Relaxed structures from a DFT study of Co(cyclo[C(CHCH3)CHCHCHCH])(EtCp) adsorbed on Si-terminated CoSi2(111) precovered with 16.1 Si per nm²

They can include metastable forms and reference structures, such as a clean host or a free molecule. Learned potentials proposed many of the starting structures, and made any amorphous part.

A slab (C14Co49H17Si120), relaxed in rev-vdW-DF2 with the first 72 atoms held:
200
Lattice="13.1029 0 0 -6.5515 11.3475 0 0 0 32.5" pbc="T T F"
Si 4.368 0 6
Si 10.919 0 6
Si 1.092 1.891 6
Si 7.643 1.891 6
Si -2.184 3.783 6
Si 4.368 3.783 6
Si 1.092 5.674 6
Si 7.643 5.674 6
Si -2.184 7.565 6
Si 4.368 7.565 6
Si -5.46 9.456 6
Si 1.092 9.456 6
Co 2.184 0 6.772
Co 8.735 0 6.772
Co -1.092 1.891 6.772
Co 5.46 1.891 6.772
Co 2.184 3.783 6.772
Co 8.735 3.783 6.772
Co -1.092 5.674 6.772
Co 5.459 5.674 6.772
Co -4.368 7.565 6.772
Co 2.184 7.565 6.772
Co -1.092 9.456 6.772
Co 5.459 9.456 6.772
Si 0 0 7.544
Si 6.551 0 7.544
Si 3.276 1.891 7.544
Si 9.827 1.891 7.544
Si 0 3.783 7.544
Si 6.551 3.783 7.544
Si -3.276 5.674 7.544
Si 3.276 5.674 7.544
Si 0 7.565 7.544
Si 6.551 7.565 7.544
Si -3.276 9.456 7.544
Si 3.276 9.456 7.544
Si 2.184 0 9.088
Si 8.735 0 9.088
Si -1.092 1.891 9.088
Si 5.46 1.891 9.088
Si 2.184 3.783 9.088
Si 8.735 3.783 9.088
Si -1.092 5.674 9.088
Si 5.459 5.674 9.088
Si -4.368 7.565 9.088
Si 2.184 7.565 9.088
Si -1.092 9.456 9.088
Si 5.459 9.456 9.088
Co 0 0 9.861
Co 6.551 0 9.861
Co 3.276 1.891 9.861
Co 9.827 1.891 9.861
Co 0 3.783 9.861
Co 6.551 3.783 9.861
Co -3.276 5.674 9.861
Co 3.276 5.674 9.861
Co 0 7.565 9.861
Co 6.551 7.565 9.861
Co -3.276 9.456 9.861
Co 3.276 9.456 9.861
Si 4.368 0 10.633
Si 10.919 0 10.633
Si 1.092 1.891 10.633
Si 7.643 1.891 10.633
Si -2.184 3.783 10.633
Si 4.368 3.783 10.633
Si 1.092 5.674 10.633
Si 7.643 5.674 10.633
Si -2.184 7.565 10.633
Si 4.368 7.565 10.633
Si -5.46 9.456 10.633
Si 1.092 9.456 10.633
Si 6.554 0.002 12.18
Si 3.278 1.887 12.179
Si 9.824 1.883 12.176
Si 0.001 3.779 12.176
Si 6.553 3.781 12.179
Si 3.28 5.671 12.176
Si 9.822 5.675 12.177
Si 0.001 7.569 12.175
Si 6.545 7.561 12.18
Si -3.281 9.462 12.176
Si 3.272 9.452 12.179
Si 6.55 11.34 12.179
Co 1.092 1.887 12.943
Co 4.372 3.779 12.945
Co 10.911 3.774 12.934
Co 1.1 5.675 12.939
Co -2.189 7.575 12.939
Co 4.364 11.341 12.946
Co 4.37 -0.001 12.952
Co 7.645 1.893 12.957
Co 7.642 5.672 12.952
Co 4.362 7.563 12.954
Co 1.091 9.458 12.954
Co 7.64 9.451 12.954
Si 8.736 0.003 13.723
Si 5.461 1.89 13.723
Si 12.012 1.882 13.704
Si 2.188 3.777 13.705
Si 8.732 3.781 13.728
Si -1.09 5.671 13.67
Si 5.453 5.672 13.716
Si 2.183 7.566 13.725
Si 8.728 7.567 13.721
Si -1.091 9.464 13.719
Si 5.456 9.452 13.723
Si -4.368 11.344 13.715
Si 1.091 1.876 15.241
Si 10.918 3.736 15.217
Si 4.368 3.774 15.248
Si 1.11 5.653 15.226
Si 7.606 5.668 15.242
Si -2.194 7.587 15.216
Si 1.095 9.47 15.248
Si 4.361 11.334 15.248
Si 7.642 1.893 15.262
Si 4.354 7.559 15.258
Si 7.636 9.445 15.257
Si -2.185 11.342 15.255
Co 2.186 3.77 16.05
Co -1.094 5.649 15.993
Co 8.735 0.002 16.073
Co 5.46 1.885 16.068
Co 12.006 1.873 16.053
Co 8.737 3.789 16.102
Co 5.447 5.668 16.068
Co 2.168 7.561 16.09
Co 8.735 7.551 16.093
Co -1.096 9.45 16.089
Co 5.451 9.445 16.067
Co -4.37 11.337 16.056
Si -3.261 5.67 16.536
Si -0.017 7.543 16.612
Si 0.004 3.763 16.737
Si 6.553 0.002 16.793
Si 3.275 1.885 16.778
Si 9.829 1.891 16.799
Si 6.544 3.782 16.797
Si 3.265 5.667 16.79
Si 6.54 7.56 16.791
Si -3.284 9.457 16.798
Si 3.269 9.457 16.795
Si 6.548 11.338 16.779
Si -1.089 5.632 18.263
Si 2.153 0.028 18.375
Si 8.718 0.001 18.398
Si 5.44 1.888 18.393
Si 11.995 1.874 18.373
Si 2.183 3.774 18.369
Si 8.733 3.796 18.442
Si 5.442 5.677 18.391
Si 2.16 7.564 18.426
Si 8.717 7.589 18.422
Si -1.132 9.481 18.418
Si 5.439 9.462 18.392
Si -3.214 5.722 19.338
Si -0.083 7.533 19.298
Si 6.539 0.016 19.447
Si 13.084 0.003 19.434
Si 3.257 1.896 19.435
Si 9.825 1.88 19.44
Si -0.004 3.765 19.377
Si 6.518 3.781 19.427
Si 3.261 5.661 19.426
Si 6.515 7.575 19.431
Si -3.323 9.51 19.427
Si 3.262 9.466 19.44
C -2.814 5.732 21.253
H 0.14 6.034 21.262
C -0.432 6.976 21.254
H -2.291 4.762 21.368
C -1.878 6.829 21.665
H 8.38 4.816 21.777
H 8.339 6.585 21.792
C 8.966 5.712 22.031
C 0.019 8.024 22.208
C -2.28 8.039 22.33
H 1.06 8.327 22.325
H 2.038 5.676 22.59
H -3.3 8.322 22.578
H 0.122 3.98 22.715
H 2.595 3.995 22.664
C -1.103 8.788 22.651
H 9.144 5.713 23.118
C 2.069 4.779 23.228
H -1.072 9.745 23.166
C 0.668 4.313 23.617
Co -1.069 7.009 23.554
H -2.235 4.523 24.102
H 2.676 5.018 24.115
H 0.749 3.414 24.256
C -0.159 5.335 24.341
C -1.583 5.29 24.516
C 0.282 6.532 25
H 1.305 6.901 25.021
C -2 6.404 25.319
H -3.022 6.635 25.611
C -0.845 7.173 25.619
H -0.818 8.105 26.178

A slab (C14Co49H17Si120), relaxed in rev-vdW-DF2 with the first 72 atoms held:
200
Lattice="13.1029 0 0 -6.5515 11.3475 0 0 0 32.5" pbc="T T F"
Si 4.368 0 6
Si 10.919 0 6
Si 1.092 1.891 6
Si 7.643 1.891 6
Si -2.184 3.783 6
Si 4.368 3.783 6
Si 1.092 5.674 6
Si 7.643 5.674 6
Si -2.184 7.565 6
Si 4.368 7.565 6
Si -5.46 9.456 6
Si 1.092 9.456 6
Co 2.184 0 6.772
Co 8.735 0 6.772
Co -1.092 1.891 6.772
Co 5.46 1.891 6.772
Co 2.184 3.783 6.772
Co 8.735 3.783 6.772
Co -1.092 5.674 6.772
Co 5.459 5.674 6.772
Co -4.368 7.565 6.772
Co 2.184 7.565 6.772
Co -1.092 9.456 6.772
Co 5.459 9.456 6.772
Si 0 0 7.544
Si 6.551 0 7.544
Si 3.276 1.891 7.544
Si 9.827 1.891 7.544
Si 0 3.783 7.544
Si 6.551 3.783 7.544
Si -3.276 5.674 7.544
Si 3.276 5.674 7.544
Si 0 7.565 7.544
Si 6.551 7.565 7.544
Si -3.276 9.456 7.544
Si 3.276 9.456 7.544
Si 2.184 0 9.088
Si 8.735 0 9.088
Si -1.092 1.891 9.088
Si 5.46 1.891 9.088
Si 2.184 3.783 9.088
Si 8.735 3.783 9.088
Si -1.092 5.674 9.088
Si 5.459 5.674 9.088
Si -4.368 7.565 9.088
Si 2.184 7.565 9.088
Si -1.092 9.456 9.088
Si 5.459 9.456 9.088
Co 0 0 9.861
Co 6.551 0 9.861
Co 3.276 1.891 9.861
Co 9.827 1.891 9.861
Co 0 3.783 9.861
Co 6.551 3.783 9.861
Co -3.276 5.674 9.861
Co 3.276 5.674 9.861
Co 0 7.565 9.861
Co 6.551 7.565 9.861
Co -3.276 9.456 9.861
Co 3.276 9.456 9.861
Si 4.368 0 10.633
Si 10.919 0 10.633
Si 1.092 1.891 10.633
Si 7.643 1.891 10.633
Si -2.184 3.783 10.633
Si 4.368 3.783 10.633
Si 1.092 5.674 10.633
Si 7.643 5.674 10.633
Si -2.184 7.565 10.633
Si 4.368 7.565 10.633
Si -5.46 9.456 10.633
Si 1.092 9.456 10.633
Si 3.275 1.89 12.178
Si 9.829 1.885 12.178
Si 0.001 3.783 12.178
Si 6.555 3.775 12.178
Si 3.277 5.674 12.177
Si 9.827 5.671 12.177
Si -0.003 7.566 12.178
Si 6.55 7.562 12.177
Si -3.283 9.455 12.178
Si 3.274 9.454 12.178
Si -0.002 11.346 12.178
Si 6.548 11.344 12.177
Co 4.366 -0.001 12.945
Co 1.09 1.888 12.942
Co -2.183 3.781 12.945
Co 4.369 3.781 12.946
Co 1.092 5.676 12.949
Co 7.644 5.67 12.941
Co -2.185 7.564 12.945
Co 4.368 7.566 12.948
Co 1.091 9.458 12.946
Co 7.646 1.884 12.954
Co 7.636 9.455 12.955
Co 4.367 11.34 12.956
Si 2.183 0.001 13.712
Si 8.734 -0.001 13.729
Si -1.091 1.893 13.708
Si 5.46 1.889 13.716
Si 2.183 3.78 13.705
Si 8.738 3.777 13.711
Si -1.093 5.674 13.715
Si 5.462 5.666 13.707
Si -4.366 7.563 13.711
Si 2.178 7.564 13.713
Si -1.099 9.456 13.712
Si 5.46 9.456 13.734
Si 10.93 0.011 15.246
Si 1.085 1.881 15.242
Si 4.364 3.772 15.246
Si 10.916 3.779 15.245
Si 7.652 5.649 15.231
Si 1.086 5.669 15.249
Si 4.357 7.534 15.227
Si -2.185 7.56 15.245
Si -5.46 9.466 15.246
Si 1.059 9.453 15.236
Si -2.187 11.343 15.246
Si 7.644 1.879 15.256
Co 2.177 3.77 16.039
Co 5.46 1.885 16.059
Co 12.008 1.89 16.054
Co 8.734 3.774 16.057
Co -1.096 5.672 16.059
Co 5.461 5.664 16.064
Co 2.177 7.567 16.074
Co 8.735 7.558 16.058
Co 5.45 9.439 16.122
Co -1.102 9.452 16.062
Co -4.37 11.343 16.058
Co 2.185 11.331 16.096
Si 6.559 7.547 16.615
Si 3.268 9.446 16.575
Si 0.001 0.005 16.789
Si 3.275 1.888 16.773
Si 9.828 1.891 16.785
Si -0.003 3.783 16.772
Si 6.553 3.774 16.782
Si 3.267 5.661 16.761
Si 9.828 5.667 16.779
Si -0.009 7.564 16.787
Si -3.281 9.455 16.779
Si -0.009 11.343 16.793
Si 2.193 0 18.38
Si 8.71 0.01 18.424
Si 5.439 1.897 18.381
Si 11.998 1.91 18.373
Si 2.151 3.74 18.357
Si 8.723 3.788 18.377
Si -1.097 5.666 18.384
Si 5.455 5.658 18.383
Si -4.343 7.559 18.376
Si 2.161 7.567 18.395
Si -1.108 9.453 18.384
Si 5.443 9.452 18.459
Si 3.234 5.626 19.344
Si 0.009 0.039 19.386
Si 6.506 0.007 19.421
Si 3.264 1.89 19.432
Si 9.821 1.919 19.414
Si -0.01 3.782 19.43
Si 6.548 3.767 19.431
Si 9.829 5.662 19.425
Si 6.589 7.544 19.356
Si -0.03 7.562 19.429
Si -3.281 9.46 19.432
Si 3.232 9.463 19.418
C 6.455 7.408 21.363
C 3.199 9.326 21.383
H 4.302 6.612 21.455
H 2.444 8.537 21.562
H 6.992 6.495 21.657
C 4.985 7.44 21.654
C 4.549 8.809 21.74
H 1.792 10.946 21.788
H 10.044 0.092 21.879
C 6.827 8.656 22.112
C 5.726 9.568 22.083
C 2.796 10.616 22.095
H 7.853 8.938 22.349
H 5.764 10.633 22.302
H 5.197 4.803 22.709
H 2.788 10.455 23.186
H 4.054 3.573 23.281
Co 5.37 8.169 23.453
C 4.671 4.426 23.598
H 2.993 5.8 23.552
C 3.805 5.508 24.241
H 5.428 4.046 24.3
C 4.545 6.743 24.668
H 6.696 6.095 24.818
H 2.877 8.246 24.823
C 5.948 6.875 24.929
C 3.936 8.022 24.943
H 3.3 5.089 25.131
C 6.197 8.235 25.314
C 4.948 8.933 25.35
H 7.171 8.663 25.539
H 4.809 9.983 25.597

A slab (C14Co49H17Si120), relaxed in rev-vdW-DF2 with the first 72 atoms held:
200
Lattice="13.1029 0 0 -6.5515 11.3475 0 0 0 32.5" pbc="T T F"
Si 4.368 0 6
Si 10.919 0 6
Si 1.092 1.891 6
Si 7.643 1.891 6
Si -2.184 3.783 6
Si 4.368 3.783 6
Si 1.092 5.674 6
Si 7.643 5.674 6
Si -2.184 7.565 6
Si 4.368 7.565 6
Si -5.46 9.456 6
Si 1.092 9.456 6
Co 2.184 0 6.772
Co 8.735 0 6.772
Co -1.092 1.891 6.772
Co 5.46 1.891 6.772
Co 2.184 3.783 6.772
Co 8.735 3.783 6.772
Co -1.092 5.674 6.772
Co 5.459 5.674 6.772
Co -4.368 7.565 6.772
Co 2.184 7.565 6.772
Co -1.092 9.456 6.772
Co 5.459 9.456 6.772
Si 0 0 7.544
Si 6.551 0 7.544
Si 3.276 1.891 7.544
Si 9.827 1.891 7.544
Si 0 3.783 7.544
Si 6.551 3.783 7.544
Si -3.276 5.674 7.544
Si 3.276 5.674 7.544
Si 0 7.565 7.544
Si 6.551 7.565 7.544
Si -3.276 9.456 7.544
Si 3.276 9.456 7.544
Si 2.184 0 9.088
Si 8.735 0 9.088
Si -1.092 1.891 9.088
Si 5.46 1.891 9.088
Si 2.184 3.783 9.088
Si 8.735 3.783 9.088
Si -1.092 5.674 9.088
Si 5.459 5.674 9.088
Si -4.368 7.565 9.088
Si 2.184 7.565 9.088
Si -1.092 9.456 9.088
Si 5.459 9.456 9.088
Co 0 0 9.861
Co 6.551 0 9.861
Co 3.276 1.891 9.861
Co 9.827 1.891 9.861
Co 0 3.783 9.861
Co 6.551 3.783 9.861
Co -3.276 5.674 9.861
Co 3.276 5.674 9.861
Co 0 7.565 9.861
Co 6.551 7.565 9.861
Co -3.276 9.456 9.861
Co 3.276 9.456 9.861
Si 4.368 0 10.633
Si 10.919 0 10.633
Si 1.092 1.891 10.633
Si 7.643 1.891 10.633
Si -2.184 3.783 10.633
Si 4.368 3.783 10.633
Si 1.092 5.674 10.633
Si 7.643 5.674 10.633
Si -2.184 7.565 10.633
Si 4.368 7.565 10.633
Si -5.46 9.456 10.633
Si 1.092 9.456 10.633
Si 6.554 0.001 12.18
Si 3.279 1.885 12.179
Si 9.824 1.886 12.176
Si 0.001 3.78 12.176
Si 6.554 3.781 12.179
Si 3.283 5.67 12.176
Si 9.82 5.675 12.175
Si 0 7.569 12.177
Si 6.543 7.562 12.18
Si -3.283 9.462 12.176
Si 3.272 9.452 12.179
Si 6.549 11.343 12.179
Co 1.092 1.889 12.943
Co 4.374 3.778 12.945
Co 10.912 3.776 12.937
Co 1.103 5.677 12.935
Co -2.19 7.576 12.939
Co 4.364 11.342 12.946
Co 7.645 1.893 12.955
Co 7.64 5.673 12.953
Co 4.361 7.563 12.958
Co 1.092 9.457 12.955
Co 7.638 9.453 12.95
Co -2.18 11.345 12.956
Si 8.737 0.005 13.721
Si 5.462 1.89 13.725
Si 12.011 1.885 13.704
Si 2.19 3.776 13.702
Si 8.732 3.783 13.725
Si -1.091 5.672 13.667
Si 5.454 5.672 13.722
Si 2.185 7.567 13.731
Si 8.725 7.567 13.715
Si -1.091 9.463 13.724
Si 5.456 9.453 13.723
Si -4.369 11.344 13.712
Si 1.091 1.88 15.24
Si 10.915 3.749 15.225
Si 4.371 3.774 15.247
Si 1.119 5.644 15.218
Si 7.615 5.669 15.247
Si -2.211 7.58 15.216
Si 1.102 9.478 15.245
Si 4.361 11.335 15.248
Si 7.642 1.892 15.258
Si 4.352 7.56 15.263
Si 7.634 9.449 15.252
Si -2.183 11.34 15.259
Co 12.006 1.876 16.049
Co 2.192 3.771 16.049
Co -1.083 5.66 15.989
Co 8.735 0.004 16.075
Co 5.463 1.886 16.07
Co 8.735 3.787 16.09
Co 5.446 5.668 16.072
Co 2.165 7.56 16.107
Co 8.728 7.558 16.084
Co -1.091 9.443 16.099
Co 5.452 9.446 16.067
Co -4.371 11.341 16.051
Si -0.013 7.545 16.542
Si -3.258 5.673 16.604
Si 0.006 3.766 16.733
Si 6.553 0.002 16.797
Si 3.276 1.884 16.777
Si 9.829 1.894 16.793
Si 6.545 3.783 16.797
Si 3.266 5.667 16.8
Si 6.539 7.559 16.791
Si -3.284 9.459 16.793
Si 3.271 9.458 16.8
Si 6.547 11.34 16.775
Si -1.095 5.636 18.258
Si 2.143 0.029 18.369
Si 8.714 0.003 18.4
Si 5.434 1.891 18.396
Si 11.986 1.867 18.369
Si 2.181 3.772 18.368
Si 8.716 3.781 18.427
Si 5.437 5.672 18.396
Si 2.139 7.552 18.448
Si 8.699 7.592 18.411
Si -1.132 9.461 18.43
Si 5.442 9.453 18.393
Si -3.243 5.711 19.296
Si -0.107 7.508 19.349
Si 6.529 0.015 19.439
Si 13.076 -0.001 19.434
Si 3.248 1.89 19.434
Si 9.818 1.882 19.445
Si -0.016 3.763 19.352
Si 6.516 3.78 19.44
Si 3.256 5.65 19.443
Si 6.511 7.564 19.446
Si -3.336 9.507 19.408
Si 3.261 9.462 19.427
H -2.171 4.78 21.343
C -2.648 5.77 21.264
H 0.197 6.146 21.342
C -0.326 7.119 21.258
C -1.759 6.931 21.654
H 1.489 8.204 21.788
H 0.023 9.193 21.895
C 0.425 8.182 22.07
C 9.297 6.002 22.172
C -2.585 7.953 22.233
H 8.477 5.295 22.296
H -0.361 3.735 22.394
H -2.281 8.976 22.442
C -3.864 7.383 22.535
H -0.481 2.035 22.875
H 8.396 7.9 22.987
H 0.358 7.971 23.148
C -0.463 3.064 23.262
H 10.482 3.138 23.453
Co -2.432 6.458 23.559
H 0.441 3.176 23.879
C -1.729 3.363 24.063
H 0.194 5.665 24.169
C -1.823 4.772 24.577
C -0.802 5.773 24.591
H 11.32 2.676 24.927
C -2.983 5.375 25.183
C -1.31 6.954 25.238
H 9.15 4.893 25.292
H -0.766 7.883 25.388
C -2.654 6.7 25.619
H -3.33 7.4 26.102

A slab (C14Co49H17Si120), relaxed in rev-vdW-DF2 with the first 72 atoms held:
200
Lattice="13.1029 0 0 -6.5515 11.3475 0 0 0 32.5" pbc="T T F"
Si 4.368 0 6
Si 10.919 0 6
Si 1.092 1.891 6
Si 7.643 1.891 6
Si -2.184 3.783 6
Si 4.368 3.783 6
Si 1.092 5.674 6
Si 7.643 5.674 6
Si -2.184 7.565 6
Si 4.368 7.565 6
Si -5.46 9.456 6
Si 1.092 9.456 6
Co 2.184 0 6.772
Co 8.735 0 6.772
Co -1.092 1.891 6.772
Co 5.46 1.891 6.772
Co 2.184 3.783 6.772
Co 8.735 3.783 6.772
Co -1.092 5.674 6.772
Co 5.459 5.674 6.772
Co -4.368 7.565 6.772
Co 2.184 7.565 6.772
Co -1.092 9.456 6.772
Co 5.459 9.456 6.772
Si 0 0 7.544
Si 6.551 0 7.544
Si 3.276 1.891 7.544
Si 9.827 1.891 7.544
Si 0 3.783 7.544
Si 6.551 3.783 7.544
Si -3.276 5.674 7.544
Si 3.276 5.674 7.544
Si 0 7.565 7.544
Si 6.551 7.565 7.544
Si -3.276 9.456 7.544
Si 3.276 9.456 7.544
Si 2.184 0 9.088
Si 8.735 0 9.088
Si -1.092 1.891 9.088
Si 5.46 1.891 9.088
Si 2.184 3.783 9.088
Si 8.735 3.783 9.088
Si -1.092 5.674 9.088
Si 5.459 5.674 9.088
Si -4.368 7.565 9.088
Si 2.184 7.565 9.088
Si -1.092 9.456 9.088
Si 5.459 9.456 9.088
Co 0 0 9.861
Co 6.551 0 9.861
Co 3.276 1.891 9.861
Co 9.827 1.891 9.861
Co 0 3.783 9.861
Co 6.551 3.783 9.861
Co -3.276 5.674 9.861
Co 3.276 5.674 9.861
Co 0 7.565 9.861
Co 6.551 7.565 9.861
Co -3.276 9.456 9.861
Co 3.276 9.456 9.861
Si 4.368 0 10.633
Si 10.919 0 10.633
Si 1.092 1.891 10.633
Si 7.643 1.891 10.633
Si -2.184 3.783 10.633
Si 4.368 3.783 10.633
Si 1.092 5.674 10.633
Si 7.643 5.674 10.633
Si -2.184 7.565 10.633
Si 4.368 7.565 10.633
Si -5.46 9.456 10.633
Si 1.092 9.456 10.633
Si 3.276 1.889 12.178
Si 9.821 1.888 12.179
Si -0.003 3.779 12.178
Si 6.552 3.78 12.177
Si -3.276 5.671 12.179
Si 3.277 5.672 12.176
Si 0 7.561 12.178
Si 6.553 7.566 12.178
Si -3.275 9.456 12.178
Si 3.275 9.453 12.179
Si -0.003 11.346 12.178
Si 6.548 11.344 12.178
Co 1.09 1.886 12.941
Co 4.371 3.78 12.948
Co 10.916 3.779 12.946
Co 1.091 5.672 12.947
Co 7.645 5.671 12.944
Co -2.185 7.564 12.945
Co 4.37 7.565 12.949
Co 1.091 9.456 12.943
Co 4.366 11.344 12.946
Co 4.367 0 12.951
Co 7.638 1.888 12.954
Co -5.459 9.457 12.952
Si 5.462 1.889 13.727
Si 12.004 1.888 13.711
Si 2.181 3.783 13.704
Si 8.733 3.78 13.718
Si -1.094 5.671 13.713
Si 5.465 5.677 13.708
Si -4.367 7.563 13.714
Si 2.184 7.565 13.708
Si -1.089 9.45 13.712
Si 5.46 9.457 13.72
Si -4.369 11.344 13.72
Si 2.183 11.345 13.717
Si 1.056 1.877 15.227
Si 4.382 3.797 15.233
Si 10.911 3.773 15.245
Si 1.085 5.67 15.244
Si 7.647 5.665 15.242
Si -2.187 7.556 15.245
Si 4.369 7.564 15.248
Si 1.089 9.454 15.242
Si -2.172 11.314 15.239
Si 4.362 11.339 15.246
Si 7.636 1.882 15.255
Si 7.643 9.449 15.252
Co 2.178 7.568 16.049
Co 5.448 1.883 16.099
Co 12.002 1.882 16.063
Co 2.175 3.767 16.053
Co 8.729 3.773 16.064
Co -1.097 5.665 16.055
Co 5.47 5.67 16.06
Co 8.733 7.555 16.055
Co -1.09 9.445 16.064
Co 5.46 9.455 16.067
Co -4.369 11.344 16.084
Co 2.18 11.341 16.061
Si 3.267 1.889 16.539
Si 3.275 5.674 16.719
Si 9.822 1.885 16.783
Si -0.01 3.777 16.767
Si 6.553 3.779 16.783
Si 9.826 5.666 16.777
Si -0.002 7.554 16.772
Si 6.554 7.566 16.776
Si -3.273 9.442 16.779
Si 3.278 9.454 16.777
Si 0.002 11.335 16.789
Si 6.547 11.345 16.79
Si 5.481 1.876 18.43
Si 12 1.869 18.382
Si 2.162 3.762 18.362
Si 8.756 3.766 18.386
Si -1.098 5.671 18.375
Si 5.496 5.663 18.38
Si 8.729 7.526 18.376
Si 2.165 7.588 18.369
Si -1.082 9.432 18.387
Si 5.459 9.433 18.391
Si -4.377 11.317 18.408
Si 2.202 11.332 18.384
Si 3.274 1.888 19.348
Si 3.279 5.68 19.276
Si 9.829 1.873 19.441
Si -0.026 3.772 19.4
Si 6.587 3.778 19.43
Si 9.834 5.655 19.434
Si 0.001 7.544 19.44
Si 6.562 7.552 19.442
Si -3.273 9.399 19.392
Si 3.281 9.444 19.436
Si 0.033 11.311 19.425
Si 6.533 11.327 19.438
C 3.08 1.927 21.307
H 1.98 1.882 21.413
H 1.798 4.593 21.607
H -3.3 11.121 21.593
H 4.797 0.622 21.722
C 3.566 3.218 21.849
C 2.842 4.466 21.892
C 3.723 0.698 21.955
C 4.86 3.474 22.425
H 0.231 2.884 22.515
C 3.674 5.456 22.503
H 5.648 2.737 22.559
H 3.397 6.492 22.683
C 4.927 4.845 22.818
H 3.615 0.732 23.053
H -1.377 3.32 23.097
H 5.781 5.336 23.279
C -0.371 3.027 23.425
Co 3.398 3.922 23.802
H 0.225 5.074 23.833
H -0.455 2.056 23.935
C 0.228 4.095 24.34
H 1.905 1.619 24.389
C 2.294 2.537 24.822
C 1.614 3.801 24.835
H -0.421 4.22 25.227
C 3.579 2.694 25.437
C 2.51 4.743 25.446
H 4.332 1.919 25.549
H 2.31 5.805 25.575
C 3.712 4.062 25.824
H 4.585 4.515 26.287
